Relaxed surfaces of Ag10Si4O13 (P-1)

Miller indices refer to the conventional cell with roughly a = 8.0 Å, b = 9.1 Å, c = 11.4 Å, alpha = 112.8°, beta = 98.6°, gamma = 100.3°. A slab's termination, or an adsorbate's site, needn't be the most stable one. Unless it was free, the lattice is the bulk crystal's, which may come from another functional.

A (01-1) slab (40 Ag, 52 O and 16 Si atoms), relaxed in r2SCAN with the first 48 atoms held:
108
Lattice="7.9944 0 0 3.4785 11.0402 0 0 0 30.4647" pbc="T T F"
O 7.165 2.101 11.938
Ag 3.082 9.78 12.075
O 3.298 0.85 12.178
Ag 5.72 4.012 12.238
O 6.929 7.9 12.261
Si 2.707 2.319 12.534
O 4.926 6.156 12.474
Si 8.55 7.642 12.469
O 8.834 6.087 12.794
Si 5.692 7.36 13.241
O 3.767 3.259 13.284
Si 7.767 1.773 13.431
Ag 8.046 10.556 13.365
O 1.361 2.224 13.456
O 4.686 8.611 13.522
Ag 2.805 5.358 13.562
O 9.147 8.665 13.566
O 7.683 0.202 13.828
Ag 7.516 4.831 14.378
O 7.018 2.702 14.541
O 6.379 6.851 14.64
Ag 5.474 10.288 14.731
Ag 4.875 2.026 14.889
Ag 3.138 7.944 14.936
Ag 9.967 10.658 15.529
Ag 4.752 5.537 15.575
Ag 7.631 8.314 15.734
O 3.248 0.711 15.824
O 2.608 4.861 15.923
Ag 2.111 2.731 16.087
O 9.939 7.361 16.636
Ag 6.822 2.204 16.903
O 3.958 9.937 16.899
O 8.42 9.991 16.943
O 8.266 5.338 17.009
Si 1.859 5.789 17.033
Ag 5.059 8.047 17.1
Si 3.935 0.202 17.224
O 5.86 4.303 17.181
O 0.792 1.475 17.671
Si 6.919 5.243 17.931
O 4.701 1.406 17.99
Si 4.556 10.961 17.996
Ag 3.907 3.55 18.226
O 6.176 10.703 18.204
O 6.329 6.712 18.287
Ag 10.023 8.822 18.39
O 2.462 5.461 18.527
O 4.713 4.582 7.544
O 4.194 8.627 7.492
Ag 4.243 6.534 7.598
Ag 6.31 8.466 7.708
O 6.388 2.614 8.022
Ag 8.465 2.7 8.065
Ag 6.086 0.557 8.314
Ag 8.638 5.615 8.339
O 2.493 2.498 8.471
O 8.116 7.831 8.537
Si 5.601 3.892 8.663
Ag 3.201 0.459 8.798
O 4.316 10.942 8.754
Si 3.803 9.409 8.858
O 10.135 9.469 8.928
O 6.672 4.855 9.451
O 2.421 5.004 9.516
Si 8.775 8.83 9.602
Si 2.934 3.488 9.67
O 4.568 3.329 9.888
Ag 5.87 6.874 9.989
O 7.87 10.106 10.011
O 4.311 8.691 10.247
Ag 8.199 1.071 10.387
Ag 3.288 6.465 10.897
Ag 5.412 0.924 11.033
O 9.21 8.025 10.983
O 2.233 2.97 11.099
Ag 8.21 4.632 11.108
Ag 5.725 10.156 11.274
Ag 7.38 8.447 19.191
Ag 1.417 2.93 19.357
O 7.394 4.592 19.366
Ag 4.215 6.638 19.432
O 3.895 10.577 19.482
Ag 6.338 1.097 19.568
Ag 9.422 6.491 20.078
O 8.795 9.911 20.218
Ag 3.757 0.688 20.476
O 5.236 8.497 20.454
O 5.059 4.233 20.577
Si 6.693 4.074 20.795
O 7.205 2.559 20.949
Si 4.33 9.772 20.862
O 2.955 2.707 21.014
O 2.97 9.134 21.537
Si 9.302 9.194 21.607
Ag 6.426 7.103 21.666
O 8.789 7.66 21.711
Si 4.026 3.67 21.801
O 4.989 10.771 21.928
O 7.134 5.064 21.994
Ag 0.988 1.947 22.126
Ag 3.54 7.005 22.151
O 3.239 4.949 22.443
Ag 9.156 4.863 22.4
Ag 6.795 10.136 22.757
Ag 5.384 1.028 22.867
O 4.914 2.98 22.92
O 8.911 9.975 22.972

A (001) slab (40 Ag, 52 O and 16 Si atoms), relaxed in r2SCAN:
108
Lattice="7.9944 0 0 -1.8461 9.0261 0 0 0 33.4965" pbc="T T F"
Ag 3.269 8.708 7.534
O 7.105 0.74 7.625
O 3.125 1.058 7.664
O 0.296 5.072 7.71
Ag 5.987 7.693 7.69
Ag 2.157 3.846 7.764
Ag 4.689 2.488 7.931
O 3.363 6.255 7.879
Ag 1.383 6.974 8.433
O 5.81 5.549 8.506
O 6.74 3.121 8.663
Si -0.787 4.714 8.809
Si 7.435 1.624 8.919
Si 2.315 0.8 9.044
O 1.06 1.899 9.098
Si 4.261 5.73 9.119
O -0.192 8.331 9.12
O 3.787 4.223 9.57
O 6.844 1.064 10.327
O -0.305 4.951 10.349
O 3.25 1.046 10.367
O 4.331 6.75 10.382
Ag 2.992 8.487 10.38
Ag 4.98 2.707 10.929
Ag -1.494 7.93 10.91
Ag 2.359 3.858 11.135
Ag 1.02 6.439 11.244
Ag -0.065 1.961 12
Ag 6.668 4.582 12.21
Ag 2.453 0.553 12.348
Ag 4.098 5.707 12.446
O 2.158 7.4 12.846
O 1.183 3.529 12.887
O 4.799 1.697 12.957
O 5.723 7.441 12.963
Ag 4.201 8.993 13.035
O 5.344 4.211 13.902
O -0.042 6.536 14.112
O 1.271 0.115 14.151
Si 4.733 2.72 14.217
Si 1.58 6.823 14.242
Si -1.27 7.657 14.231
Si 1.792 3.765 14.375
O 2.289 5.345 14.503
O 3.142 2.882 14.631
Ag 7.63 1.497 14.971
O 5.485 2.084 15.514
O 0.737 3.439 15.534
O 1.89 7.742 15.53
O 5.959 7.42 15.638
Ag 6.774 4.699 15.796
Ag 4.295 5.897 15.936
Ag 3.844 8.736 15.941
Ag 2.432 0.65 16.106
Ag 4.968 3.086 17.39
Ag 1.709 4.027 17.556
Ag 1.258 6.865 17.561
Ag -1.221 8.063 17.7
O -0.405 5.342 17.858
O 6.663 0.297 17.962
O 1.914 1.652 17.983
O 3.664 5.02 17.967
Ag -0.23 2.239 18.526
O 4.257 0.854 18.866
O 3.264 7.418 18.993
Si 3.762 8.997 19.121
Si 2.667 1.016 19.279
O 6.129 3.621 19.345
Si 6.823 5.105 19.266
Si 3.973 5.939 19.254
O 5.596 6.226 19.384
O 0.21 8.551 19.595
O 2.601 2.039 20.54
Ag 1.353 3.769 20.462
O -0.169 5.321 20.533
O 6.216 0.207 20.609
O 3.395 5.363 20.65
Ag 4.946 3.183 21.148
Ag 1.456 7.055 21.051
Ag -1.114 8.18 21.286
Ag 7.465 1.775 21.497
Ag 4.534 6.323 22.253
Ag 3.194 8.904 22.362
Ag 2.419 1.029 22.568
Ag -0.947 4.832 22.586
O 4.15 2.69 23.129
Ag 2.561 4.275 23.117
O 1.222 6.012 23.115
O 5.859 7.811 23.147
O 0.556 2.672 23.169
O 1.767 8.539 23.927
O 6.339 1.837 24.398
O 5.745 4.432 24.377
Si 1.292 7.032 24.378
Si 5.085 2.936 24.453
Si -0.036 2.112 24.577
Si 6.34 8.048 24.687
O 0.66 0.615 24.834
O -0.257 7.213 24.991
Ag 4.17 5.788 25.063
Ag 2.71 1.248 25.565
O 2.19 6.507 25.618
Ag 3.397 8.916 25.732
O 4.275 2.678 25.832
Ag -0.433 5.069 25.806
O 5.258 7.69 25.786
O 0.294 2.996 25.871
Ag 2.284 4.054 25.962

A (11-1) slab (40 Ag, 52 O and 16 Si atoms), relaxed in r2SCAN with the first 48 atoms held:
108
Lattice="11.5752 0 0 5.3008 11.7872 0 0 0 26.6168" pbc="T T F"
O 10.927 7.017 11.004
O 3.115 3.448 11.109
Ag 7.681 9.229 11.196
O 12.137 2.566 11.319
Ag 10.494 4.684 11.327
Ag 13.618 6.317 11.367
O 5.602 6.2 11.499
Ag 4.709 1.707 11.608
O 6.889 1.708 11.841
Si 7.55 3.195 11.757
Ag 1.352 0.085 11.905
O 4.812 8.637 12.166
Ag 12.316 8.61 12.171
Si 15.501 10.049 12.192
O 9.074 3.191 12.315
Ag 9.176 6.986 12.303
O 11.011 10.507 12.588
O 6.642 4.153 12.749
Ag 9.99 1.308 12.837
O 16.392 11.194 12.937
Si 6.147 5.693 12.984
O 14.122 9.769 12.994
Ag 3.219 4.386 13.132
O 8.572 9.53 13.175
O 7.371 6.656 13.442
Ag 7.423 0.012 13.485
O 13.396 6.417 13.623
Si 9.796 10.493 13.633
O 11.127 4.992 13.68
Ag 12.228 3.091 13.78
O 4 0.246 13.868
O 4.932 5.679 14.029
O 1.568 1.207 14.302
Ag 6.767 9.2 14.313
Si 12.017 6.136 14.425
Ag 3.627 7.576 14.446
O 11.131 7.549 14.451
Ag 9.29 4.314 14.711
O 3.753 2.691 14.776
Si 3.092 1.204 14.859
Ag 5.933 2.692 15.009
O 10.341 9.986 15.117
O 10.081 1.833 15.298
Ag 13.9 9.869 15.25
Ag 5.449 11.502 15.29
Ag 8.262 6.957 15.421
O 7.528 0.951 15.507
O 5.016 9.169 15.613
O 13.222 5.047 7.272
O 10.89 3.713 8.028
Ag 10.675 10.806 8.077
Si 12 4.882 8.276
O 7.253 11.374 8.345
O 4.345 0.932 8.354
Ag 2.925 6.216 8.425
O 11.239 6.329 8.478
Ag 8.175 9.474 8.506
Ag 9.116 3.774 9.01
Si 2.874 0.736 9.08
O 2.012 2.132 9.104
O 9.083 7.685 9.119
O 11.441 8.944 9.124
Ag 5.789 2.373 9.171
Si 10.671 7.499 9.43
Ag 5.462 10.837 9.484
Ag 13.552 8.756 9.628
Ag 10.742 1.704 9.812
O 12.658 4.578 9.812
Ag 7.743 6.102 9.926
O 6.22 8.252 9.908
O 3.701 7.381 10.058
O 7.355 3.713 10.18
Si 1.738 3.157 10.371
O 3.125 0.281 10.647
Ag 10.098 10.46 10.608
O 15.159 10.491 10.616
Ag 8.299 0.279 10.822
Si 5.083 7.629 10.857
Ag 2.344 4.12 15.795
Si 10.86 8.557 15.759
O 7.517 4.118 15.969
Ag 5.845 5.726 16.009
O 12.36 5.695 16.001
Si 8.905 1.242 16.246
O 3.287 0.686 16.436
O 12.242 8.805 16.559
O 9.723 7.934 16.709
Ag 8.2 10.084 16.691
Ag 11.476 2.695 16.805
O 14.86 11.608 16.805
Ag 13.966 7.43 16.989
Ag 10.481 5.349 17.133
Si 5.272 8.687 17.187
Ag 4.853 2.026 17.446
O 8.63 2.267 17.513
Si 7.769 3.663 17.537
O 4.502 7.242 17.493
O 6.86 8.501 17.498
Ag 1.526 0.625 17.607
Ag 7.768 6.712 18.111
O 4.704 9.857 18.139
Ag 13.018 9.97 18.192
O 6.297 3.466 18.263
O 8.69 4.812 18.272
Si 15.519 11.304 18.341
Ag 5.269 5.38 18.54
O 11.327 0.685 18.588
O 14.297 11.139 19.345

A (010) slab (40 Ag, 52 O and 16 Si atoms), relaxed in r2SCAN with the first 51 atoms held:
108
Lattice="7.9944 0 0 1.6323 11.2499 0 0 0 30.551" pbc="T T F"
O 1.402 7.829 11.577
Ag 8.144 6.036 11.925
O 1.604 2.601 12.033
Ag 5.941 0.652 12.229
Ag 4.642 6.875 12.188
O 3.823 4.082 12.344
O 6.941 9.709 12.253
Si 3.225 2.582 12.364
O 7.355 4.013 12.354
O 2.854 9.899 12.518
Si 2.088 8.522 12.895
Si 8.362 2.964 13.091
O 7.596 1.587 13.468
O 6.628 7.405 13.642
O 3.095 7.473 13.632
Si 7.225 8.905 13.622
O 3.51 1.777 13.734
Ag 5.808 4.611 13.798
Ag 4.509 10.835 13.757
O 8.846 8.885 13.953
Ag 2.306 5.45 14.061
O 1.054 3.658 14.41
Ag 5.475 1.856 14.79
O 6.515 9.748 14.863
Ag 2.028 11.221 14.897
Ag 7.729 6.282 15.177
O 4.614 5.478 15.374
Ag 4.699 7.759 15.47
Ag 2.192 2.105 15.728
Ag 7.422 3.467 16.011
O 3.472 9.714 16.109
O 6.436 0.239 16.157
Si 7.01 10.302 16.349
Ag 2.091 8.076 16.514
O 5.278 3.27 16.745
Si 4.529 4.716 16.804
O 1.005 6.264 16.964
O 5.663 10.921 17.039
O 2.942 4.394 17.121
O 7.6 9.051 17.197
O 1.694 0.795 17.415
Si 4.075 10.599 17.356
Ag 6.513 7.239 17.646
Si 1.595 5.013 17.811
O 8.53 3.826 18.003
Ag 7.545 0.598 18.149
O 5.132 5.601 18.051
Ag 4.78 1.96 18.432
Ag 3.906 7.556 18.69
O 3.99 9.837 18.786
Ag 8.87 9.033 18.983
O 7.003 1.972 7.536
Ag 6.274 3.886 7.595
O 5.172 5.664 7.907
O 1.771 8 8.033
Ag 3.686 4.256 8.436
O 7.26 7.118 8.437
Ag 6.251 9.761 8.445
Si 8.823 6.88 8.538
Ag 2.512 10.254 8.485
O 8.269 10.728 8.467
O 4.676 1.137 8.668
Si 6.333 1.075 8.692
O 2.512 2.624 8.978
Si 5.743 6.704 9.014
O 4.937 8.115 8.985
O 1.271 5.507 9.167
Ag 8.384 3.263 9.34
Si 3.334 1.377 9.56
O 4.125 11.242 9.637
Ag 3.087 7.942 10.078
O 6.834 1.589 10.174
Ag 8.342 9.527 10.349
Ag 5.821 3.761 10.508
O 5.877 6.109 10.524
Ag 2.651 5.168 10.864
Ag 0.534 0.34 11.123
O 3.865 1.71 11.111
Ag 5.023 9.719 11.126
Ag 1.742 2.318 19.232
Ag 6.494 4.208 19.286
O 2.044 5.567 19.31
O 6.158 0.38 19.767
Ag 6.239 9.983 19.905
O 3.522 1.256 20.159
Ag 3.812 4.067 20.198
O 5.617 7.84 20.434
Ag 3.03 10.952 20.417
O 7.762 6.349 20.509
O 1.966 7.896 20.479
O 7.38 2.656 20.638
Si 1.405 6.377 20.633
Si 6.754 1.195 21.051
Si 6.624 7.102 21.48
Ag 3.768 8.591 21.676
O 7.898 0.362 21.846
Si 3.798 1.462 21.782
Ag 1.172 3.276 21.795
O 5.467 1.535 22.033
O 1.832 5.63 21.981
Ag 8.779 9.646 22.072
O 3.299 2.943 22.225
Ag 5.909 3.859 22.184
Ag 3.832 5.842 22.377
O 5.895 5.986 22.416
O 7.327 8.156 22.504
O 3.178 0.217 22.595
Ag 6.009 9.817 22.743
